Relaxed surfaces of YSiHBrF3 (P2/m)

Miller indices refer to the conventional cell with roughly a = 8.1 Å, b = 4.2 Å, c = 16.6 Å, beta = 97.0°. A slab's termination, or an adsorbate's site, needn't be the most stable one. Unless it was free, the lattice is the bulk crystal's, which may come from another functional.

A (001) slab (4 Br, 12 F, 4 H, 4 Si and 4 Y atoms), relaxed in r2SCAN with the first 6 atoms held:
28
Lattice="4.2414 0 0 0 8.1099 0 0 0 29.1227" pbc="T T F"
Br 0 2.032 14.066
Br 0 6.085 14.071
Y 0 0.001 16.083
Y 0 4.062 16.087
F 2.121 0.006 16.371
F 2.121 4.057 16.374
H 2.121 4.865 7.666
H 2.121 7.262 7.661
F 0 0.755 8.385
F 0 3.269 8.386
Si 2.121 6.065 8.537
Si 0 2.012 9.384
Si 0 6.067 9.716
Si 2.121 2.012 10.563
F 0 4.809 10.714
F 0 7.325 10.713
H 2.121 0.812 11.436
H 2.121 3.212 11.434
F 0 2.031 17.095
F 0 6.086 17.103
F 0 0.004 18.439
F 0 4.058 18.44
F 2.121 2.032 19.166
F 2.121 6.086 19.169
Y 0 2.031 19.452
Y 0 6.087 19.456
Br 0 0.005 21.47
Br 0 4.057 21.47

A (001) slab (4 Br, 12 F, 4 H, 4 Si and 4 Y atoms), relaxed in r2SCAN:
28
Lattice="4.2414 0 0 0 8.1099 0 0 0 34.0876" pbc="T T F"
F 0 4.881 7.736
Si 0 4.953 9.326
H 2.121 2.593 9.699
F 0 6.5 9.719
Si 2.121 4.035 10.065
H 2.121 4.105 11.552
Br 0 2.029 13.342
Br 0 6.088 13.344
Y 0 0.004 15.361
Y 0 4.058 15.359
F 2.121 0.004 15.649
F 2.121 4.058 15.646
F 0 2.032 16.374
F 0 6.086 16.374
F 0 0.004 17.714
F 0 4.058 17.714
F 2.121 2.032 18.442
F 2.121 6.086 18.439
Y 0 2.032 18.729
Y 0 6.086 18.727
Br 0 0.002 20.743
Br 0 4.061 20.745
H 2.121 1.985 22.536
Si 2.121 2.055 24.022
H 2.121 3.497 24.389
F 0 7.7 24.368
Si 0 1.137 24.761
F 0 1.209 26.352
